Relaxed point defects in BeMg3Li2In2Te8 (P-4)

Each is one defect in a periodic cell, named by the atoms that it adds and removes. Nearby atoms may have rearranged, and its site needn't be the most stable one. Unless it was free, the lattice is the bulk crystal's, which may come from another functional.

Be in place of one Te atom (Be5In8Li8Mg12Te31, charge +4), relaxed in r2SCAN+rVV10:
64
Lattice="-12.6752 0 0 0 -12.6752 0 -6.3376 -6.3376 12.513" pbc="T T T"
Be -6.311 -12.563 0.021
Mg -3.223 -9.394 0.041
Be -6.289 -6.2 0.036
Mg -9.405 -3.193 0.032
Be -12.683 -3.116 0.101
Te -4.885 -11.154 1.423
Te -1.436 -7.724 1.36
Te -11.259 -4.812 1.365
Te -4.866 -4.767 1.412
Te -1.443 -1.48 1.416
Te -7.775 -1.38 1.37
Te -7.685 -7.595 1.536
Li -6.324 -3.119 2.948
Li -12.722 -9.352 2.96
Li -6.275 -9.435 3.001
In -3.121 -6.223 3.033
Li -12.581 -3.128 3.072
In -3.321 -12.556 3.225
In -9.425 -6.224 3.228
In -9.006 -12.939 3.529
Te -14.109 -11.043 4.557
Te -11.143 -7.898 4.595
Te -4.728 -7.886 4.583
Te -14.184 -4.606 4.617
Te -4.817 -14.341 4.683
Te -11.112 -14.203 4.688
Te -7.886 -4.488 4.701
Te -7.739 -10.9 4.778
Mg -15.732 -9.411 6.145
Mg -6.279 -6.236 6.187
Mg -15.796 -15.833 6.309
Mg -9.561 -9.417 6.285
Mg -12.69 -6.253 6.279
Mg -9.529 -15.736 6.42
Mg -6.231 -12.657 6.389
Mg -12.652 -12.575 6.4
Te -8.003 -7.722 7.821
Te -14.322 -14.169 7.93
Te -4.511 -11.07 7.851
Te -14.317 -7.824 7.892
Te -4.647 -4.813 7.928
Te -11.05 -4.744 7.937
Te -7.952 -14.107 8.014
Te -10.979 -11.038 7.978
In -6.332 -9.467 9.121
In -6.275 -15.837 9.411
In -12.674 -15.796 9.487
In -12.679 -9.41 9.471
Li -15.811 -12.615 9.58
Li -15.791 -6.318 9.577
Li -9.501 -6.246 9.559
Li -9.533 -12.614 9.659
Te -7.837 -17.425 11.134
Te -17.555 -14.066 11.094
Te -14.104 -11.18 11.113
Te -11.243 -7.63 11.092
Te -14.184 -17.515 11.175
Te -11.252 -14.049 11.162
Te -7.661 -11.001 11.16
Te -17.689 -7.856 11.177
Be -6.843 -6.599 12.124
Mg -15.436 -15.333 12.217
Be -18.986 -12.695 12.504
Mg -9.659 -9.399 12.464

Be in place of one Te atom (Be5In8Li8Mg12Te31, charge -2), loosely relaxed in r2SCAN+rVV10:
64
Lattice="-12.6752 0 0 0 -12.6752 0 -6.3376 -6.3376 12.513" pbc="T T T"
Be -6.356 -6.314 0.005
Be -6.387 -0.022 0.045
Be -0.092 -12.59 0.108
Mg -9.472 -3.069 0.078
Mg -9.866 -9.466 0.394
Be -11.17 -11.528 1.034
Te -4.918 -11.173 1.416
Te -7.761 -7.79 1.403
Te -1.367 -7.84 1.364
Te -11.247 -4.822 1.405
Te -4.912 -4.847 1.391
Te -1.48 -1.519 1.405
Te -7.695 -1.488 1.493
Li -12.299 -9.663 2.606
In -9.771 -12.47 2.755
In -3.157 -12.668 3.007
In -3.142 -6.36 2.958
In -9.483 -6.301 3.019
Li -6.395 -9.533 3.064
Li -6.315 -3.181 3.066
Li -12.651 -3.128 3.063
Te -14.063 -11.025 4.464
Te -7.926 -11.132 4.621
Te -11.093 -8.016 4.56
Te -4.743 -7.969 4.604
Te -14.24 -4.739 4.612
Te -11.079 -14.323 4.673
Te -4.734 -14.3 4.655
Te -7.908 -4.704 4.695
Mg -15.728 -9.542 6.14
Mg -12.657 -12.729 6.23
Mg -6.356 -12.676 6.248
Mg -9.435 -9.528 6.225
Mg -12.671 -6.396 6.213
Mg -9.572 -15.854 6.325
Mg -6.313 -6.355 6.277
Mg -15.828 -3.195 6.282
Te -4.607 -11.141 7.776
Te -7.963 -14.251 7.916
Te -14.303 -14.249 7.916
Te -11.065 -11.09 7.874
Te -14.34 -7.888 7.892
Te -7.914 -7.933 7.898
Te -11.131 -4.826 7.922
Te -4.712 -4.772 7.939
Li -9.505 -12.66 9.51
Li -15.82 -12.647 9.486
In -12.685 -9.493 9.495
In -6.133 -9.47 9.5
Li -9.508 -6.366 9.451
In -12.774 -15.914 9.59
In -6.347 -15.83 9.574
Li -15.846 -6.318 9.615
Te -7.909 -17.582 11.082
Te -11.231 -14.093 11.107
Te -17.517 -14.017 11.082
Te -14.183 -11.209 11.13
Te -7.791 -11.193 11.071
Te -11.216 -7.723 11.089
Te -14.284 -17.518 11.314
Te -17.576 -7.655 11.274
Mg -9.523 -15.823 12.5
Be -6.341 -12.631 12.466
Mg -9.532 -9.49 12.47

Be in place of one Te atom (Be5In8Li8Mg12Te31, charge +3, atomic moments summing to 0.5 μB), relaxed in r2SCAN+rVV10:
64
Lattice="-12.6752 0 0 0 -12.6752 0 -6.3376 -6.3376 12.513" pbc="T T T"
Be -6.287 -12.526 0.034
Be -6.289 -6.246 0.034
Mg -9.406 -3.208 0.034
Be -12.647 -3.135 0.046
Mg -3.249 -9.446 0.065
Te -1.454 -7.713 1.328
Te -7.774 -1.376 1.339
Te -11.272 -4.795 1.368
Te -4.867 -4.781 1.386
Te -1.413 -1.553 1.356
Te -4.886 -11.167 1.475
Te -7.676 -7.617 1.54
Li -12.723 -9.333 2.922
Li -6.321 -3.114 2.896
Li -6.265 -9.44 3.006
In -3.123 -6.222 3.029
Li -12.584 -3.13 3.072
In -3.233 -12.647 3.271
In -9.422 -6.232 3.276
In -8.946 -13.002 3.564
Te -14.056 -10.93 4.585
Te -11.203 -7.924 4.609
Te -4.739 -7.86 4.602
Te -14.215 -4.591 4.633
Te -4.959 -14.359 4.715
Te -11.115 -14.199 4.702
Te -7.852 -4.423 4.69
Te -7.756 -10.89 4.791
Mg -15.719 -9.384 6.151
Mg -6.283 -6.182 6.189
Mg -3.198 -15.797 6.285
Mg -9.596 -9.42 6.286
Mg -12.724 -6.266 6.282
Mg -9.519 -15.729 6.422
Mg -6.278 -12.653 6.42
Mg -12.647 -12.516 6.379
Te -4.503 -11.074 7.828
Te -7.998 -7.72 7.796
Te -14.315 -14.161 7.888
Te -14.349 -7.803 7.938
Te -11.048 -4.758 7.918
Te -10.971 -11.04 8.02
Te -4.647 -4.797 7.957
Te -7.991 -14.098 8.065
In -6.309 -9.455 9.107
In -6.298 -15.831 9.439
In -12.676 -15.792 9.455
In -12.689 -9.399 9.487
Li -15.803 -12.621 9.562
Li -15.8 -6.284 9.6
Li -9.49 -6.248 9.551
Li -9.541 -12.6 9.696
Te -17.546 -14.061 11.099
Te -11.24 -14.077 11.15
Te -14.1 -11.199 11.116
Te -7.662 -11.019 11.111
Te -17.622 -7.855 11.12
Te -11.235 -7.625 11.096
Te -14.166 -17.502 11.16
Te -7.821 -17.457 11.157
Be -6.801 -6.661 12.095
Mg -15.433 -15.343 12.233
Mg -9.642 -9.418 12.44
Be -18.985 -12.67 12.495

Be in place of one Te atom (Be5In8Li8Mg12Te31, charge +1, atomic moments summing to 0.6 μB), loosely relaxed in r2SCAN+rVV10:
64
Lattice="-12.6752 0 0 0 -12.6752 0 -6.3376 -6.3376 12.513" pbc="T T T"
Be -12.675 -6.332 0.009
Be -6.295 -6.312 0.039
Be -12.661 -12.673 0.053
Mg -9.479 -9.509 0.074
Mg -3.223 -9.534 0.068
Mg -3.082 -3.201 0.068
Te -7.65 -1.743 1.075
Te -7.709 -7.811 1.439
Te -1.423 -7.833 1.388
Te -11.269 -4.843 1.417
Te -4.953 -11.216 1.536
Te -4.905 -4.821 1.463
Te -1.363 -1.466 1.492
Te -11.186 -11.164 1.569
In -8.935 -12.643 2.825
In -9.546 -6.386 2.979
In -3.08 -6.282 2.984
Li -6.334 -3.111 3.035
In -3.076 -12.643 3.087
Li -12.662 -9.244 3.09
Li -12.515 -3.042 3.136
Li -6.37 -9.464 3.182
Te -4.655 -7.929 4.645
Te -14.176 -4.659 4.641
Te -8.054 -4.595 4.59
Te -4.763 -14.225 4.685
Te -10.962 -13.948 4.68
Mg -10.774 -10.915 4.719
Te -14.098 -10.999 4.763
Te -10.881 -8.003 4.854
Te -7.904 -10.648 5.206
Mg -6.054 -5.921 5.854
Mg -12.641 -6.339 6.248
Mg -15.834 -15.843 6.293
Mg -9.523 -15.668 6.33
Mg -6.181 -12.554 6.412
Mg -15.789 -9.458 6.4
Mg -12.722 -12.76 6.481
Be -8.722 -9.869 7.319
Te -7.886 -14.163 7.939
Te -10.87 -10.906 7.855
Te -11.042 -4.701 7.876
Te -14.355 -14.274 8.032
Te -14.238 -7.812 7.973
Te -4.726 -4.784 7.951
Te -4.702 -10.933 8.063
In -6.937 -9.397 9.144
Li -9.419 -6.23 9.429
In -12.681 -15.888 9.602
In -6.332 -15.793 9.57
Li -9.493 -12.688 9.565
Li -15.889 -12.607 9.553
In -12.597 -9.392 9.57
Li -15.912 -6.409 9.626
Te -17.823 -7.824 10.968
Te -11.186 -14.102 11.15
Te -14.063 -11.254 11.065
Te -10.969 -7.713 11.084
Te -14.14 -17.648 11.198
Te -7.808 -17.562 11.168
Te -17.483 -14.096 11.175
Te -7.824 -11.283 11.155
Mg -16.022 -9.559 12.255
Be -12.551 -6.398 12.489

Be in place of one Te atom (Be5In8Li8Mg12Te31, charge -1, atomic moments summing to 0.4 μB), loosely relaxed in r2SCAN+rVV10:
64
Lattice="-12.6752 0 0 0 -12.6752 0 -6.3376 -6.3376 12.513" pbc="T T T"
Be -0.098 -12.509 0.027
Be -6.372 -6.335 0.003
Mg -9.488 -3.065 0.074
Be -6.36 -0.038 0.053
Mg -9.686 -9.571 0.212
Be -11.111 -11.667 1.109
Te -4.924 -11.175 1.41
Te -7.784 -7.825 1.407
Te -1.402 -7.831 1.373
Te -4.916 -4.871 1.398
Te -11.254 -4.822 1.407
Te -1.444 -1.463 1.381
Te -7.719 -1.467 1.503
Li -12.46 -9.709 2.649
In -9.611 -12.387 2.867
In -3.165 -12.671 3
Li -6.355 -9.506 3.05
In -3.149 -6.35 2.995
In -9.508 -6.32 3.013
Li -12.642 -3.092 3.045
Li -6.32 -3.193 3.063
Te -14.118 -11.035 4.502
Te -11.118 -8.055 4.524
Te -11.037 -14.254 4.62
Te -4.742 -14.294 4.648
Te -4.741 -7.969 4.628
Te -14.221 -4.716 4.603
Te -7.846 -11.061 4.68
Te -7.926 -4.72 4.677
Mg -12.646 -12.713 6.226
Mg -15.755 -9.543 6.19
Mg -9.468 -9.509 6.244
Mg -12.668 -6.401 6.191
Mg -9.56 -15.826 6.288
Mg -6.308 -12.671 6.291
Mg -6.321 -6.346 6.274
Mg -15.822 -3.182 6.267
Te -14.316 -14.219 7.903
Te -7.966 -14.228 7.904
Te -11.063 -11.094 7.885
Te -4.626 -11.11 7.883
Te -14.314 -7.892 7.885
Te -7.94 -7.907 7.908
Te -11.128 -4.798 7.887
Te -4.711 -4.761 7.917
In -12.766 -15.884 9.543
In -6.361 -15.83 9.533
Li -9.515 -12.658 9.516
In -12.688 -9.501 9.509
In -6.236 -9.47 9.521
Li -9.553 -6.358 9.455
Li -15.851 -6.34 9.544
Li -15.836 -12.685 9.551
Te -7.929 -17.566 11.054
Te -11.246 -14.093 11.095
Te -14.191 -11.21 11.15
Te -7.798 -11.219 11.1
Te -11.206 -7.745 11.111
Te -14.235 -17.586 11.226
Te -17.531 -14.105 11.151
Te -17.57 -7.657 11.211
Mg -9.545 -15.817 12.495
Be -6.337 -12.648 12.506
Mg -9.518 -9.494 12.51

Be in place of one In atom (Be5In7Li8Mg12Te32, charge -1), relaxed in r2SCAN+rVV10:
64
Lattice="-12.6752 0 0 0 -12.6752 0 -6.3376 -6.3376 12.513" pbc="T T T"
Te -11.254 -11.187 1.39
Te -4.929 -11.234 1.35
Te -7.746 -7.777 1.354
Te -1.418 -7.824 1.391
Te -11.229 -4.828 1.366
Te -4.905 -4.842 1.379
Te -7.768 -1.492 1.39
Te -1.443 -1.505 1.374
In -9.506 -12.68 3.004
In -3.163 -12.667 2.991
Li -12.672 -9.511 3.032
Li -6.334 -9.507 2.997
In -9.516 -6.344 2.991
In -3.174 -6.329 2.997
Li -12.675 -3.178 3.035
Li -6.333 -3.175 3.005
Te -4.77 -14.299 4.615
Te -14.246 -11.055 4.633
Te -7.94 -11.025 4.643
Te -11.106 -7.958 4.633
Te -4.732 -7.985 4.641
Te -7.907 -4.715 4.615
Te -11.144 -14.246 4.661
Te -14.217 -4.773 4.664
Mg -6.343 -12.663 6.245
Mg -6.33 -6.349 6.244
Mg -15.83 -3.175 6.244
Mg -9.525 -3.166 6.243
Mg -15.762 -9.471 6.344
Mg -9.589 -9.545 6.342
Mg -12.634 -12.568 6.369
Mg -12.72 -6.449 6.37
Te -14.308 -14.231 7.885
Te -7.979 -14.228 7.883
Te -4.71 -11.117 7.887
Te -7.965 -7.896 7.881
Te -11.047 -4.781 7.887
Te -4.699 -4.783 7.89
Te -11.212 -10.914 8.079
Te -14.143 -8.099 8.081
Li -9.567 -12.603 9.446
In -12.678 -15.843 9.491
In -6.342 -15.844 9.492
Li -15.774 -12.608 9.549
Be -12.676 -9.506 9.531
In -6.338 -9.505 9.494
Li -15.781 -6.412 9.451
Li -9.577 -6.411 9.542
Te -13.995 -11.087 10.95
Te -11.357 -7.923 10.949
Te -14.161 -17.594 11.101
Te -7.826 -17.602 11.103
Te -17.528 -14.089 11.1
Te -11.189 -14.094 11.098
Te -7.824 -11.25 11.106
Te -17.526 -7.76 11.107
Be -12.692 -12.592 12.424
Mg -15.77 -9.543 12.414
Mg -9.573 -9.462 12.412
Be -12.656 -6.422 12.426
Mg -15.833 -15.838 12.5
Mg -9.516 -15.848 12.499
Be -6.334 -12.665 12.508
Be -6.336 -6.349 12.51

In in place of one Te atom (Be4In9Li8Mg12Te31, charge +1), relaxed in r2SCAN+rVV10:
64
Lattice="-12.6752 0 0 0 -12.6752 0 -6.3376 -6.3376 12.513" pbc="T T T"
Be -12.602 -6.423 0.02
Mg -9.475 -3.138 0.048
Mg -9.322 -9.796 0.333
Te -4.968 -11.22 1.325
Te -5.011 -4.758 1.345
Te -7.668 -7.823 1.423
Te -1.5 -7.824 1.393
Te -11.237 -4.888 1.382
Te -1.459 -1.551 1.416
Te -7.744 -1.431 1.376
In -12.43 -10.591 1.925
In -9.396 -11.998 2.533
In -3.244 -6.168 2.92
In -3.293 -12.706 2.954
In -9.5 -6.385 2.969
Li -6.45 -3.138 3.047
Li -6.227 -9.491 3.066
Li -12.505 -3.11 3.057
Li -13.89 -8.307 4.121
Te -10.912 -13.945 4.296
Te -11.112 -8.174 4.457
Te -4.738 -14.381 4.627
Te -14.276 -11.087 4.561
Te -4.641 -7.928 4.615
Te -14.111 -4.779 4.565
Te -7.966 -4.766 4.643
Te -7.698 -11.032 4.684
Mg -9.502 -15.594 6.05
Mg -12.562 -12.722 6.145
Mg -9.417 -9.58 6.214
Mg -12.443 -6.356 6.215
Mg -6.319 -6.359 6.23
Mg -15.733 -3.233 6.211
Mg -6.229 -12.691 6.291
Mg -15.883 -9.582 6.336
Te -14.285 -14.198 7.813
Te -10.993 -11.169 7.846
Te -14.184 -7.925 7.757
Te -4.64 -4.825 7.843
Te -10.986 -4.602 7.756
Te -7.869 -14.263 7.895
Te -7.943 -7.913 7.878
Te -4.609 -11.199 8.033
Li -9.56 -6.293 9.348
In -12.725 -15.845 9.442
In -12.637 -9.575 9.435
Li -15.804 -6.434 9.425
In -6.241 -15.9 9.464
Li -9.459 -12.724 9.479
In -6.347 -9.558 9.478
Li -15.833 -12.884 9.664
Te -7.901 -17.569 11.048
Te -11.137 -7.783 10.986
Te -14.147 -17.665 11.052
Te -11.233 -14.083 11.055
Te -7.764 -11.336 11.125
Te -14.183 -11.234 11.085
Te -17.564 -7.745 11.119
Te -17.453 -14.409 11.364
Be -6.786 -6.686 12.139
Mg -9.517 -9.557 12.415
Be -12.651 -6.45 12.417
Mg -9.615 -15.832 12.474
Be -12.699 -12.659 12.46

In in place of one Te atom (Be4In9Li8Mg12Te31, charge +3), relaxed in r2SCAN+rVV10:
64
Lattice="-12.6752 0 0 0 -12.6752 0 -6.3376 -6.3376 12.513" pbc="T T T"
Be -6.349 -12.676 0.008
Be -12.654 -6.456 0.043
Mg -9.529 -3.189 0.039
Be -0.069 -0.036 0.046
Be -6.383 -6.382 0.079
Mg -3.22 -3.179 0.134
Te -11.316 -11.192 1.385
Te -1.318 -8.056 1.38
Te -7.779 -7.895 1.421
Te -11.304 -4.884 1.422
Te -7.824 -1.444 1.368
Te -4.944 -11.24 1.455
Te -1.413 -1.542 1.461
Te -4.957 -4.91 1.574
In -3.066 -6.58 2.864
In -3.198 -12.753 3.022
In -9.573 -12.667 2.982
In -9.5 -6.363 2.952
Li -6.582 -3.078 3.007
Li -6.32 -9.506 3.052
Li -12.738 -3.25 3.119
Li -12.655 -9.624 3.187
Te -11.139 -14.302 4.619
Te -7.904 -11.069 4.608
Te -4.812 -14.446 4.692
Te -14.36 -11.116 4.709
Te -4.857 -7.856 4.697
Te -11.159 -7.842 4.663
Te -14.471 -4.772 4.66
Te -7.903 -4.828 4.74
Mg -5.001 -4.902 4.79
Mg -9.727 -9.662 6.045
Mg -9.553 -15.828 6.264
Mg -6.468 -12.778 6.27
Mg -12.632 -12.648 6.29
Mg -3.212 -9.456 6.293
Mg -12.8 -6.312 6.334
Mg -15.762 -15.727 6.49
In -7.037 -7.001 6.846
Te -4.828 -11.117 7.841
Te -4.854 -4.862 7.772
Te -8.051 -14.266 7.943
Te -11.104 -4.759 7.878
Te -14.214 -14.156 8.017
Te -11.005 -11.066 7.976
Te -14.342 -7.937 7.956
In -6.39 -15.869 9.487
Li -9.562 -12.736 9.545
Li -15.869 -12.632 9.516
Li -15.865 -6.312 9.462
In -12.643 -15.839 9.601
In -12.724 -9.526 9.573
Li -9.691 -6.302 9.551
In -6.092 -9.896 9.914
Te -7.836 -17.706 11.039
Te -14.167 -17.614 11.115
Te -17.538 -14.132 11.069
Te -17.569 -7.749 11.11
Te -11.176 -14.103 11.229
Te -14.177 -11.281 11.186
Te -11.202 -7.817 11.175
Te -7.932 -11.387 11.266
Mg -9.525 -15.981 12.488
Mg -15.87 -15.881 12.493

In in place of one Te atom (Be4In9Li8Mg12Te31, charge -1), relaxed in r2SCAN+rVV10:
64
Lattice="-12.6752 0 0 0 -12.6752 0 -6.3376 -6.3376 12.513" pbc="T T T"
Be -6.337 -6.297 0.013
Be -6.41 -12.7 0.056
Mg -9.48 -3.097 0.065
Mg -9.689 -9.239 0.269
In -11.33 -11.343 1.052
Te -1.403 -7.819 1.314
Te -4.93 -11.189 1.408
Te -11.25 -4.837 1.4
Te -4.916 -4.834 1.394
Te -1.519 -1.61 1.387
Te -7.697 -7.737 1.481
Te -7.721 -1.498 1.493
In -9.658 -12.535 2.949
Li -12.48 -9.286 2.918
In -3.144 -6.341 2.946
In -3.156 -12.685 2.97
Li -6.361 -9.551 3.081
In -9.461 -6.234 3.05
Li -6.3 -3.165 3.064
Li -12.64 -3.149 3.055
Te -14.033 -11.064 4.428
Te -4.711 -14.302 4.645
Te -4.711 -7.978 4.588
Te -14.229 -4.743 4.601
Te -11.067 -14.38 4.695
Te -7.845 -11.125 4.694
Te -11.016 -7.916 4.676
Te -7.862 -4.672 4.718
Mg -15.698 -9.554 6.107
Mg -12.633 -12.746 6.231
Mg -6.306 -12.723 6.293
Mg -9.42 -9.556 6.262
Mg -12.695 -6.353 6.266
Mg -6.277 -6.367 6.256
Mg -15.816 -3.206 6.27
Mg -9.548 -15.882 6.365
Te -4.576 -11.131 7.778
Te -7.954 -14.262 7.937
Te -14.309 -14.245 7.901
Te -11.065 -11.104 7.882
Te -14.35 -7.906 7.883
Te -7.907 -7.919 7.881
Te -4.687 -4.79 7.928
Te -11.154 -4.801 7.965
In -6.21 -9.543 9.418
Li -9.558 -6.409 9.424
Li -9.524 -12.689 9.507
Li -15.788 -12.633 9.475
In -12.701 -9.504 9.486
In -12.796 -15.883 9.601
In -6.337 -15.873 9.553
Li -15.842 -6.336 9.595
Te -7.948 -17.627 11.026
Te -17.535 -13.987 11.021
Te -7.807 -11.214 11.044
Te -11.238 -14.097 11.12
Te -14.175 -11.221 11.135
Te -17.587 -7.772 11.144
Te -11.256 -7.724 11.085
Te -14.316 -17.513 11.318
Be -6.337 -12.627 12.445
Mg -9.578 -9.52 12.419
Mg -9.538 -15.86 12.478
Be -6.555 -6.473 12.452

In in place of one Te atom (Be4In9Li8Mg12Te31, charge -3), relaxed in r2SCAN+rVV10:
64
Lattice="-12.6752 0 0 0 -12.6752 0 -6.3376 -6.3376 12.513" pbc="T T T"
Mg -9.518 -9.366 0.015
Mg -3.23 -9.434 0.033
Be -6.356 -0.047 0.034
Be -0.519 -12.459 0.139
In -11.416 -11.043 1.028
Te -4.936 -11.182 1.434
Te -7.712 -7.741 1.396
Te -11.277 -4.823 1.379
Te -4.93 -4.818 1.375
Te -7.723 -1.524 1.427
Te -1.59 -1.534 1.415
Te -1.368 -7.888 1.453
In -9.724 -12.459 2.749
Li -12.607 -9.578 3.01
In -9.529 -6.308 2.998
In -3.179 -6.35 2.952
Li -6.4 -3.234 3.004
Li -12.682 -3.132 3.037
In -3.228 -12.693 3.066
Li -6.394 -9.525 3.073
Te -11.073 -14.351 4.625
Te -4.787 -14.439 4.59
Te -14.167 -11.103 4.596
Te -7.927 -11.113 4.615
Te -4.755 -7.964 4.617
Te -14.246 -4.75 4.615
Te -11.011 -8.044 4.661
Te -7.869 -4.796 4.685
Mg -6.411 -12.786 6.146
Mg -12.611 -12.759 6.238
Mg -3.182 -9.616 6.206
Mg -12.717 -6.443 6.214
Mg -9.553 -3.238 6.232
Mg -15.812 -15.85 6.292
Mg -9.25 -9.477 6.378
Mg -6.359 -6.46 6.379
Te -4.604 -11.42 7.61
Te -11.082 -11.033 7.847
Te -11.011 -4.953 7.823
Te -14.189 -14.324 7.926
Te -8.05 -14.267 7.869
Te -14.439 -7.895 7.904
Te -4.753 -4.728 7.912
Te -7.568 -8.18 8.121
Li -9.392 -6.573 9.314
Li -15.769 -12.677 9.412
In -12.521 -15.95 9.512
In -6.391 -15.797 9.536
Li -9.491 -12.587 9.474
In -12.738 -9.482 9.484
Li -15.879 -6.205 9.615
In -5.449 -9.743 9.94
Te -8.108 -17.502 10.964
Te -17.56 -13.965 11.021
Te -11.202 -7.738 11.047
Te -11.178 -14.014 11.09
Te -14.232 -11.175 11.128
Te -7.796 -11.249 11.087
Te -14.1 -17.5 11.175
Te -17.506 -7.001 11.635
Mg -9.532 -9.554 12.396
Mg -16.009 -9.274 12.422
Be -6.414 -12.67 12.502
Be -12.691 -12.594 12.485

In in place of one Te atom (Be4In9Li8Mg12Te31, charge +2, atomic moments summing to 0.5 μB), relaxed in r2SCAN+rVV10:
64
Lattice="-12.6752 0 0 0 -12.6752 0 -6.3376 -6.3376 12.513" pbc="T T T"
Mg -9.507 -3.158 0.003
Te -4.954 -11.211 1.32
Te -5.007 -4.77 1.344
Te -1.427 -7.852 1.414
Te -7.675 -7.817 1.446
Te -11.254 -4.883 1.358
Te -1.423 -1.594 1.366
Te -7.842 -1.395 1.38
In -11.883 -10.126 2.329
In -3.188 -12.68 2.874
In -9.564 -12.379 2.905
In -3.253 -6.219 2.884
Li -6.248 -9.535 3.038
In -9.49 -6.314 2.962
Li -12.588 -3.205 3.032
Li -6.433 -3.096 3.02
Li -13.959 -8.143 4.258
Te -14.09 -11.054 4.414
Te -11.048 -14.222 4.504
Te -4.685 -14.321 4.552
Te -11.087 -8.042 4.564
Te -4.624 -8.005 4.577
Te -14.16 -4.817 4.575
Te -7.897 -4.767 4.628
Te -7.793 -11.021 4.658
Mg -9.483 -15.776 6.168
Mg -12.612 -12.725 6.209
Mg -6.278 -12.742 6.209
Mg -15.826 -9.678 6.242
Mg -6.294 -6.425 6.2
Mg -15.771 -3.218 6.18
Mg -9.443 -9.561 6.281
Mg -12.535 -6.288 6.334
Te -14.236 -7.982 7.745
Te -14.309 -14.233 7.829
Te -4.651 -4.839 7.793
Te -7.903 -14.271 7.864
Te -11.015 -11.171 7.866
Te -4.648 -11.233 7.904
Te -7.944 -7.902 7.892
Te -10.964 -4.7 7.9
In -6.269 -15.928 9.391
In -12.651 -9.567 9.448
In -6.344 -9.61 9.415
Li -15.823 -6.433 9.376
In -12.704 -15.833 9.462
Li -9.483 -12.753 9.469
Li -9.487 -6.332 9.503
Li -15.824 -12.782 9.562
Te -14.192 -17.653 11.043
Te -17.544 -7.802 11.024
Te -11.206 -7.774 11.043
Te -7.797 -17.554 11.129
Te -11.219 -14.093 11.092
Te -7.805 -11.332 11.085
Te -14.183 -11.245 11.09
Te -17.544 -14.224 11.153
Be -6.74 -6.765 12.081
Mg -15.614 -15.727 12.396
Mg -9.535 -9.559 12.401
Mg -9.565 -15.841 12.495
Be -18.992 -12.719 12.508
Be -12.69 -12.657 12.467
Be -12.7 -6.397 12.459

In in place of one Te atom (Be4In9Li8Mg12Te31, charge -2, atomic moments summing to 0.4 μB), relaxed in r2SCAN+rVV10:
64
Lattice="-12.6752 0 0 0 -12.6752 0 -6.3376 -6.3376 12.513" pbc="T T T"
Mg -3.253 -9.43 0.047
Be -6.346 -0.06 0.026
In -11.432 -11.109 1.121
Te -4.964 -11.179 1.425
Te -1.396 -7.863 1.44
Te -7.733 -7.757 1.429
Te -11.282 -4.838 1.382
Te -4.918 -4.834 1.357
Te -7.692 -1.554 1.421
Te -1.587 -1.498 1.42
In -9.6 -12.489 2.771
In -9.533 -6.289 3.027
In -3.185 -6.337 2.971
Li -6.374 -3.258 3.004
Li -12.678 -3.126 3.02
In -3.26 -12.675 3.064
Li -6.374 -9.516 3.084
Li -12.608 -9.444 3.057
Te -14.15 -11.093 4.549
Te -4.787 -14.439 4.585
Te -11.055 -14.312 4.573
Te -7.895 -11.099 4.631
Te -4.743 -7.968 4.627
Te -14.234 -4.735 4.611
Te -11.002 -8.01 4.708
Te -7.873 -4.771 4.693
Mg -6.394 -12.793 6.157
Mg -12.602 -12.74 6.218
Mg -3.154 -9.626 6.201
Mg -12.73 -6.419 6.246
Mg -9.567 -3.208 6.229
Mg -15.815 -15.857 6.287
Mg -9.264 -9.49 6.389
Mg -6.36 -6.456 6.359
Te -4.581 -11.433 7.621
Te -14.202 -14.3 7.906
Te -8.06 -14.244 7.871
Te -11.075 -11.05 7.858
Te -14.44 -7.903 7.915
Te -11.044 -4.894 7.856
Te -4.748 -4.747 7.914
Te -7.588 -8.157 8.109
Li -9.422 -6.565 9.303
Li -15.781 -12.71 9.437
In -12.581 -15.913 9.518
In -6.405 -15.807 9.489
Li -9.48 -12.576 9.504
In -12.734 -9.494 9.485
Li -15.915 -6.255 9.611
In -5.46 -9.667 9.842
Te -8.124 -17.487 10.952
Te -17.575 -14.034 11.048
Te -11.196 -7.745 11.045
Te -11.2 -14.026 11.094
Te -14.233 -11.198 11.125
Te -7.74 -11.22 11.073
Te -14.135 -17.542 11.165
Te -17.5 -7.062 11.696
Mg -9.509 -9.556 12.388
Be -6.886 -18.883 12.487
Mg -15.826 -15.684 12.493
Be -6.413 -12.669 12.505
Be -12.706 -12.616 12.49
Mg -15.976 -9.339 12.458

In in place of one Li atom (Be4In9Li7Mg12Te32, charge +2), loosely relaxed in r2SCAN+rVV10:
64
Lattice="-12.6752 0 0 0 -12.6752 0 -6.3376 -6.3376 12.513" pbc="T T T"
Te -11.173 -11.218 1.365
Te -4.959 -11.178 1.384
Te -7.718 -7.831 1.387
Te -1.506 -7.782 1.359
Te -11.269 -4.847 1.387
Te -4.915 -4.838 1.375
Te -7.762 -1.492 1.387
Te -1.404 -1.487 1.394
In -3.237 -12.729 2.909
In -9.438 -6.275 2.908
In -12.675 -9.502 2.992
Li -6.336 -9.509 3.017
Li -12.671 -3.172 3.008
Li -6.33 -3.172 3.031
In -9.425 -12.737 3.091
In -3.254 -6.261 3.088
Te -11.125 -14.309 4.613
Te -4.766 -14.283 4.63
Te -14.285 -11.087 4.639
Te -7.875 -11.035 4.63
Te -4.8 -7.971 4.623
Te -11.058 -7.925 4.641
Te -14.228 -4.698 4.614
Te -7.911 -4.72 4.627
Mg -15.842 -15.837 6.261
Mg -12.61 -12.707 6.312
Mg -6.323 -12.666 6.281
Mg -9.476 -9.581 6.314
Mg -3.207 -9.441 6.305
Mg -12.737 -6.301 6.309
Mg -6.355 -6.342 6.278
Mg -9.515 -3.173 6.261
Te -14.311 -14.219 7.885
Te -7.971 -14.234 7.876
Te -11.051 -11.116 7.932
Te -4.692 -11.11 7.91
Te -14.305 -7.897 7.917
Te -7.989 -7.901 7.903
Te -11.039 -4.789 7.893
Te -4.707 -4.777 7.88
In -12.681 -15.844 9.475
In -6.344 -15.844 9.461
Li -15.832 -12.674 9.521
Li -9.482 -12.69 9.509
In -12.683 -9.504 9.53
In -6.339 -9.502 9.499
Li -9.517 -6.35 9.521
Li -15.862 -6.333 9.504
Te -14.159 -17.598 11.091
Te -7.818 -17.581 11.101
Te -17.539 -14.109 11.097
Te -11.199 -14.088 11.087
Te -14.158 -11.256 11.126
Te -7.809 -11.264 11.12
Te -11.202 -7.753 11.123
Te -17.543 -7.74 11.12
Mg -9.58 -15.902 12.428
Mg -15.775 -15.78 12.431
Be -18.955 -12.661 12.476
Be -12.663 -12.673 12.498
Mg -15.853 -9.501 12.487
Mg -9.498 -9.5 12.484
Be -12.691 -6.34 12.501
Be -6.394 -6.349 12.481
